Relaxed surfaces of LaP5 (P21/m)

Miller indices refer to the conventional cell with roughly a = 5.6 Å, b = 9.7 Å, c = 10.1 Å, beta = 104.0°. A slab's termination, or an adsorbate's site, needn't be the most stable one. Unless it was free, the lattice is the bulk crystal's, which may come from another functional.

A (001) slab (4 La and 20 P atoms), relaxed in RPBE with the first 12 atoms held:
24
Lattice="5.589 0 0 0 9.7616 0 0 0 25.7119" pbc="T T F"
P 1.867 5.754 10.889
P 1.867 8.888 10.889
P 2.57 2.44 11.323
P 5.397 5.177 11.329
P 5.397 9.465 11.329
La 5.361 2.44 12.8
La 3.69 7.321 12.912
P 3.654 0.297 14.383
P 3.654 4.584 14.383
P 0.892 7.321 14.389
P 1.595 0.874 14.823
P 1.595 4.007 14.823
La 5.221 7.321 9.088
P 4.665 0.418 9.318
P 4.665 4.463 9.318
P 2.397 7.321 9.391
P 2.581 0.894 9.7
P 2.581 3.987 9.7
P 0.881 5.775 16.012
P 0.881 8.868 16.012
P 1.065 2.44 16.32
P 4.386 5.299 16.394
P 4.386 9.344 16.394
La 3.83 2.44 16.624

A (001) slab (4 La and 20 P atoms), relaxed in RPBE with the first 16 atoms held:
24
Lattice="5.589 0 0 0 9.7616 0 0 0 25.7119" pbc="T T F"
La 5.221 7.321 7.838
P 4.665 0.418 8.068
P 4.665 4.463 8.068
P 2.397 7.321 8.141
P 2.581 0.894 8.45
P 2.581 3.987 8.45
P 1.867 5.754 9.639
P 1.867 8.888 9.639
P 2.57 2.44 10.073
P 5.397 5.177 10.079
P 5.397 9.465 10.079
La 5.361 2.44 11.55
La 3.69 7.321 11.662
P 3.654 0.297 13.133
P 3.654 4.584 13.133
P 0.892 7.321 13.139
P 1.494 0.715 13.317
P 1.494 4.166 13.317
P 0.875 2.44 14.639
P 0.824 5.753 14.729
P 0.824 8.89 14.729
P 4.325 5.28 15.154
P 4.325 9.362 15.154
La 3.655 2.44 15.261

A (001) slab with H added as an adsorbate (1 H, 4 La and 20 P atoms, net moment 0.6 μB), relaxed in RPBE with the first 16 atoms held:
25
Lattice="5.589 0 0 0 9.7616 0 0 0 25.7119" pbc="T T F"
La 5.221 7.321 7.838
P 4.665 0.418 8.068
P 4.665 4.463 8.068
P 2.397 7.321 8.141
P 2.581 0.894 8.45
P 2.581 3.987 8.45
P 1.867 5.754 9.639
P 1.867 8.888 9.639
P 2.57 2.44 10.073
P 5.397 5.177 10.079
P 5.397 9.465 10.079
La 5.361 2.44 11.55
La 3.69 7.321 11.662
P 3.654 0.297 13.133
P 3.654 4.584 13.133
P 0.892 7.321 13.139
P 1.496 0.744 13.331
P 1.487 4.139 13.355
P 0.908 2.441 14.722
P 0.903 5.811 14.749
P 0.813 8.876 14.736
P 4.291 5.548 15.067
P 4.273 9.217 15.114
La 3.678 2.307 15.243
H 4.649 4.373 15.935

A (001) slab with H added as an adsorbate (1 H, 4 La and 20 P atoms), relaxed in RPBE with the first 16 atoms held:
25
Lattice="5.589 0 0 0 9.7616 0 0 0 25.7119" pbc="T T F"
La 5.221 7.321 7.838
P 4.665 0.418 8.068
P 4.665 4.463 8.068
P 2.397 7.321 8.141
P 2.581 0.894 8.45
P 2.581 3.987 8.45
P 1.867 5.754 9.639
P 1.867 8.888 9.639
P 2.57 2.44 10.073
P 5.397 5.177 10.079
P 5.397 9.465 10.079
La 5.361 2.44 11.55
La 3.69 7.321 11.662
P 3.654 0.297 13.133
P 3.654 4.584 13.133
P 0.892 7.321 13.139
P 1.506 4.119 13.327
P 1.499 0.74 13.409
P 0.827 5.76 14.734
P 0.914 2.429 14.767
P 0.93 8.821 14.779
P 4.289 5.434 15.117
P 4.417 9.473 15.176
La 3.678 2.588 15.3
H 3.875 8.166 15.412

A (001) slab with H added as an adsorbate (1 H, 4 La and 20 P atoms), relaxed in RPBE with the first 16 atoms held:
25
Lattice="5.589 0 0 0 9.7616 0 0 0 25.7119" pbc="T T F"
La 5.221 7.321 7.838
P 4.665 0.418 8.068
P 4.665 4.463 8.068
P 2.397 7.321 8.141
P 2.581 0.894 8.45
P 2.581 3.987 8.45
P 1.867 5.754 9.639
P 1.867 8.888 9.639
P 2.57 2.44 10.073
P 5.397 5.177 10.079
P 5.397 9.465 10.079
La 5.361 2.44 11.55
La 3.69 7.321 11.662
P 3.654 0.297 13.133
P 3.654 4.584 13.133
P 0.892 7.321 13.139
P 1.506 0.751 13.36
P 1.506 4.13 13.361
P 0.81 5.772 14.731
P 0.81 8.871 14.73
P 1.112 2.44 14.758
P 4.249 5.412 15.085
P 4.25 9.234 15.086
La 3.913 2.444 15.804
H 4.352 2.467 17.85
